Relaxed structures: P42/mnm CoF2(100) on I4/mmm Cs2HgO2(001)

4 cells of CoF2(100) on 3 of Cs2HgO2(001), with [001] along [1-10]; the film is strained by −0.2% and −3.1% in the plane and +2.4% along its normal. The learned potential PET-MAD placed the film on the substrate, for up to three pairs of terminations. DFT then relaxed up to 6 Å on each side of the interface, with the rest of the substrate held and the rest of the film rigid, and the same atoms of each slab alone.

The interface (32 Co, 18 Cs, 64 F, 9 Hg and 18 O atoms), relaxed in r2SCAN+rVV10:
141
Lattice="4.3577 4.3577 0 -8.7154 4.3577 0 0 0 56" pbc="T T F"
Cs -2.174 2.185 7.455
Cs 2.184 2.185 7.455
Cs -2.173 6.543 7.455
O 0.009 0.009 8.013
O -4.349 4.367 8.013
O 0.009 4.367 8.013
Hg 0.004 0.004 9.978
Hg -4.354 4.362 9.978
Hg 0.004 4.362 9.978
O 0 0 11.946
O -4.358 4.358 11.946
O 0 4.358 11.946
Cs -2.179 2.179 12.359
Cs 2.179 2.179 12.359
Cs -2.179 6.537 12.359
Cs 0 0 14.855
Cs -4.358 4.358 14.855
Cs 0 4.358 14.855
O -2.179 2.179 15.268
O 2.179 2.179 15.268
O -2.179 6.537 15.268
Hg -2.179 2.179 17.252
Hg 2.179 2.179 17.252
Hg -2.179 6.537 17.252
O -2.179 2.179 19.235
O 2.179 2.179 19.235
O -2.179 6.537 19.235
Cs 0 0 19.649
Cs -4.358 4.358 19.649
Cs 0 4.358 19.649
Cs -2.179 2.179 22.145
Cs 2.179 2.179 22.145
Cs -2.179 6.537 22.145
O 0.003 0.007 22.541
O -4.357 4.361 22.54
O 0.004 4.36 22.513
Hg -0.005 4.346 24.481
Hg -4.377 4.363 24.51
Hg -4.356 8.694 24.511
O -0.021 4.337 26.428
O -4.395 4.359 26.462
O -4.357 8.664 26.46
Cs -2.209 2.18 27
Cs -2.196 6.521 27.149
Cs -6.514 6.49 27.193
F -6.576 4.374 29.724
F -4.402 6.55 29.724
F -1.182 3.306 29.761
F 1.025 5.51 29.76
Co -1.833 1.805 30.836
Co 0.32 4.01 30.789
Co -5.086 5.059 30.795
Co -2.937 7.268 30.806
F -0.013 2.189 31.694
F -5.48 3.264 31.704
F 2.141 4.343 31.695
F -3.29 5.453 31.705
F -2.79 2.764 32.297
F -0.611 4.943 32.289
F -6.048 6.021 32.271
F -3.889 8.22 32.274
Co 0.904 1.254 33.22
Co -4.55 2.344 33.229
Co 3.076 3.426 33.22
Co -2.369 4.524 33.229
F -0.863 0.836 34.129
F 1.321 3.009 34.139
F -4.13 4.104 34.139
F -1.952 6.284 34.138
F -1.393 3.546 34.669
F -6.841 4.635 34.666
F 0.786 5.724 34.669
F -4.661 6.814 34.666
Co -1.825 1.799 35.612
Co 0.353 3.978 35.612
Co -5.094 5.067 35.612
Co -2.915 7.246 35.612
F -0.097 2.25 36.559
F -5.544 3.34 36.559
F 2.082 4.429 36.559
F -3.365 5.518 36.559
F -2.821 2.795 37.037
F -0.642 4.973 37.037
F -6.089 6.063 37.037
F -3.91 8.242 37.037
Co 0.898 1.253 37.983
Co -4.549 2.342 37.983
Co 3.077 3.432 37.983
Co -2.371 4.521 37.983
F -0.83 0.8 38.931
F 1.349 2.979 38.931
F -4.098 4.068 38.931
F -1.919 6.247 38.931
F -1.375 3.525 39.407
F -6.822 4.615 39.407
F 0.804 5.704 39.407
F -4.643 6.793 39.407
Co -1.825 1.799 40.355
Co 0.353 3.978 40.355
Co -5.094 5.067 40.355
Co -2.915 7.246 40.355
F -0.097 2.25 41.302
F -5.544 3.34 41.302
F 2.082 4.429 41.302
F -3.365 5.518 41.302
F -2.821 2.795 41.779
F -0.642 4.973 41.779
F -6.089 6.063 41.779
F -3.91 8.242 41.779
Co 0.898 1.253 42.726
Co -4.549 2.342 42.726
Co 3.077 3.432 42.726
Co -2.371 4.521 42.726
F -0.856 0.829 43.644
F 1.323 3.008 43.644
F -4.124 4.097 43.644
F -1.946 6.276 43.644
F -1.406 3.56 44.214
F -6.853 4.649 44.214
F 0.773 5.739 44.214
F -4.674 6.828 44.214
Co -1.818 1.794 45.12
Co 0.361 3.973 45.12
Co -5.086 5.062 45.12
Co -2.907 7.241 45.12
F -0.029 2.182 46.001
F -5.476 3.272 46.001
F 2.15 4.361 46.001
F -3.297 5.45 46.001
F -2.717 2.692 46.664
F -0.539 4.871 46.664
F -5.986 5.961 46.664
F -3.807 8.14 46.664
Co 0.88 1.276 47.535
Co -4.567 2.366 47.535
Co 3.059 3.455 47.535
Co -2.388 4.545 47.535
F -0.632 0.609 48.522
F 1.547 2.788 48.522
F -3.9 3.877 48.522
F -1.721 6.056 48.522

The strained slab of P42/mnm CoF2(100) alone (32 Co and 64 F atoms), relaxed in r2SCAN+rVV10:
96
Lattice="4.3577 4.3577 0 -8.7154 4.3577 0 0 0 32" pbc="T T F"
F -1.199 3.353 6.641
F -6.646 4.442 6.641
F 0.98 5.532 6.641
F -4.467 6.62 6.641
Co -1.851 1.826 7.63
Co 0.328 4.005 7.63
Co -5.119 5.094 7.63
Co -2.941 7.273 7.63
F -0.006 2.159 8.509
F -5.453 3.249 8.509
F 2.173 4.338 8.51
F -3.274 5.427 8.509
F -2.763 2.736 9.167
F -0.584 4.915 9.167
F -6.03 6.004 9.168
F -3.851 8.183 9.168
Co 0.897 1.255 10.052
Co -4.55 2.345 10.051
Co 3.076 3.434 10.052
Co -2.372 4.524 10.051
F -0.872 0.846 10.963
F 1.307 3.025 10.963
F -4.14 4.114 10.963
F -1.961 6.292 10.964
F -1.414 3.564 11.523
F -6.861 4.654 11.523
F 0.765 5.743 11.523
F -4.682 6.832 11.523
Co -1.835 1.806 12.443
Co 0.343 3.985 12.443
Co -5.104 5.074 12.443
Co -2.925 7.253 12.443
F -0.107 2.257 13.39
F -5.554 3.347 13.39
F 2.072 4.436 13.39
F -3.375 5.526 13.39
F -2.831 2.802 13.867
F -0.652 4.981 13.867
F -6.099 6.07 13.867
F -3.92 8.249 13.867
Co 0.888 1.26 14.814
Co -4.559 2.349 14.814
Co 3.067 3.439 14.814
Co -2.381 4.528 14.814
F -0.84 0.807 15.762
F 1.339 2.986 15.762
F -4.108 4.075 15.762
F -1.929 6.254 15.762
F -1.385 3.532 16.238
F -6.832 4.622 16.238
F 0.794 5.711 16.238
F -4.653 6.801 16.238
Co -1.835 1.806 17.185
Co 0.343 3.985 17.185
Co -5.104 5.074 17.185
Co -2.925 7.253 17.185
F -0.107 2.257 18.132
F -5.554 3.347 18.132
F 2.072 4.436 18.132
F -3.375 5.526 18.132
F -2.831 2.802 18.61
F -0.652 4.981 18.61
F -6.099 6.07 18.61
F -3.92 8.249 18.61
Co 0.888 1.26 19.556
Co -4.559 2.349 19.556
Co 3.067 3.439 19.556
Co -2.381 4.528 19.556
F -0.866 0.836 20.474
F 1.313 3.015 20.474
F -4.134 4.104 20.474
F -1.956 6.283 20.474
F -1.416 3.567 21.044
F -6.863 4.656 21.044
F 0.763 5.746 21.044
F -4.684 6.835 21.044
Co -1.828 1.801 21.951
Co 0.351 3.98 21.951
Co -5.096 5.07 21.951
Co -2.917 7.248 21.951
F -0.039 2.189 22.831
F -5.486 3.279 22.831
F 2.14 4.368 22.831
F -3.307 5.458 22.831
F -2.728 2.7 23.495
F -0.549 4.879 23.495
F -5.996 5.968 23.495
F -3.817 8.147 23.495
Co 0.87 1.284 24.365
Co -4.577 2.373 24.365
Co 3.049 3.463 24.365
Co -2.399 4.552 24.365
F -0.642 0.616 25.353
F 1.537 2.795 25.353
F -3.91 3.885 25.353
F -1.731 6.063 25.353
